Relaxed structures: Fm-3m Au(110) on P42/mnm SnO2(100)

4 cells of Au(110) on 3 of SnO2(100), with [1-10] along [01-1]; the film is strained by +0.1% and −4.5% in the plane and +3.9% along its normal. The learned potential PET-MAD placed the film on the substrate, for up to three pairs of terminations. DFT then relaxed up to 6 Å on each side of the interface, with the rest of the substrate held and the rest of the film rigid, and the same atoms of each slab alone.

The interface (Au32O48Sn24), relaxed in r2SCAN+rVV10:
104
Lattice="3.2048 4.7519 0 -6.4097 4.7519 0 0 0 44.8" pbc="T T F"
O -0.001 1.725 6.885
O -3.206 6.477 6.885
O -0.001 6.477 6.885
Sn -1.603 2.321 7.919
Sn -4.808 7.073 7.919
Sn -1.603 7.073 7.919
O -3.205 3.425 8.778
O 0 3.425 8.778
O -3.205 8.177 8.778
O -4.809 5.725 9.436
O -1.604 5.725 9.436
O 1.601 5.725 9.436
Sn -0.001 0.005 10.321
Sn -3.206 4.757 10.321
Sn -0.001 4.757 10.321
O -4.809 3.822 11.229
O -1.604 3.822 11.229
O 1.601 3.822 11.229
O 0 1.451 11.78
O -3.205 6.203 11.78
O 0 6.203 11.78
Sn -1.602 2.376 12.693
Sn 1.602 2.376 12.693
Sn -1.602 7.128 12.693
O -3.205 3.299 13.616
O 0 3.3 13.616
O -3.205 8.052 13.616
O -4.807 5.676 14.145
O -1.602 5.676 14.145
O 1.602 5.676 14.145
Sn 0 0 15.069
Sn -3.205 4.752 15.069
Sn 0 4.752 15.069
O -4.807 3.828 15.992
O -1.602 3.828 15.992
O 1.602 3.828 15.992
O 0 1.452 16.521
O -3.205 6.204 16.521
O 0 6.204 16.521
Sn -1.602 2.376 17.445
Sn 1.602 2.376 17.445
Sn -1.602 7.128 17.445
O -3.205 3.299 18.368
O 0 3.3 18.368
O -3.205 8.052 18.368
O -4.807 5.676 18.897
O -1.602 5.676 18.897
O 1.602 5.676 18.897
Sn 0 0 19.821
Sn -3.205 4.752 19.821
Sn 0 4.752 19.821
O -1.602 3.825 20.719
O 1.598 3.795 20.706
O -4.802 3.833 20.756
O -0.026 1.421 21.295
O -3.174 6.17 21.304
O -0.005 6.197 21.312
Sn -1.617 2.431 22.19
Sn -4.806 7.074 22.152
Sn -1.586 7.151 22.244
O 0.036 3.351 23.022
O -3.249 8.091 23.018
O -3.188 3.387 23.154
O 1.613 5.811 23.691
O -4.825 5.802 23.789
O -1.589 5.782 23.786
Sn 0.028 4.728 24.474
Sn -3.212 9.459 24.475
Sn -3.192 4.713 24.796
O -4.948 3.706 25.394
O -1.411 3.833 25.546
O 1.618 4.155 25.62
Au -3.643 5.566 27.344
Au -0.504 3.041 27.442
Au 1.057 5.502 27.508
Au -2.055 7.85 27.495
Au 0.34 0.74 28.801
Au 1.903 3.1 28.839
Au -2.881 3.107 28.876
Au -1.302 5.475 28.88
Au -2.116 7.873 30.347
Au -0.479 3.098 30.372
Au -3.69 5.463 30.361
Au 1.13 5.459 30.397
Au 0.319 0.722 31.869
Au -2.897 3.095 31.864
Au 1.922 3.084 31.877
Au -1.292 5.477 31.872
Au -0.485 3.092 33.376
Au -3.69 5.468 33.376
Au 1.117 5.469 33.376
Au -2.088 7.845 33.376
Au 0.316 0.717 34.875
Au -2.889 3.093 34.875
Au 1.918 3.093 34.875
Au -1.287 5.469 34.875
Au -0.485 3.087 36.469
Au -3.69 5.463 36.469
Au 1.117 5.463 36.469
Au -2.088 7.839 36.469
Au 0.318 0.71 37.849
Au -2.887 3.086 37.849
Au 1.92 3.086 37.849
Au -1.284 5.462 37.849

The strained slab of Fm-3m Au(110) alone (Au32), relaxed in r2SCAN+rVV10:
32
Lattice="3.2048 4.7519 0 -6.4097 4.7519 0 0 0 24" pbc="T T F"
Au -0.483 3.096 6.807
Au -3.688 5.472 6.807
Au 1.12 5.472 6.807
Au -2.085 7.848 6.807
Au 0.318 0.72 8.177
Au -2.887 3.096 8.177
Au 1.921 3.096 8.177
Au -1.284 5.472 8.177
Au -0.483 3.097 9.754
Au -3.688 5.473 9.754
Au 1.12 5.473 9.754
Au -2.085 7.849 9.754
Au 0.318 0.722 11.233
Au -2.886 3.098 11.233
Au 1.921 3.098 11.233
Au -1.284 5.474 11.233
Au -0.483 3.099 12.766
Au -3.688 5.475 12.766
Au 1.12 5.475 12.766
Au -2.085 7.851 12.766
Au 0.318 0.723 14.264
Au -2.887 3.099 14.264
Au 1.92 3.099 14.264
Au -1.284 5.475 14.264
Au -0.483 3.093 15.858
Au -3.687 5.469 15.858
Au 1.12 5.469 15.858
Au -2.085 7.845 15.858
Au 0.32 0.716 17.239
Au -2.885 3.092 17.239
Au 1.923 3.092 17.239
Au -1.282 5.468 17.239
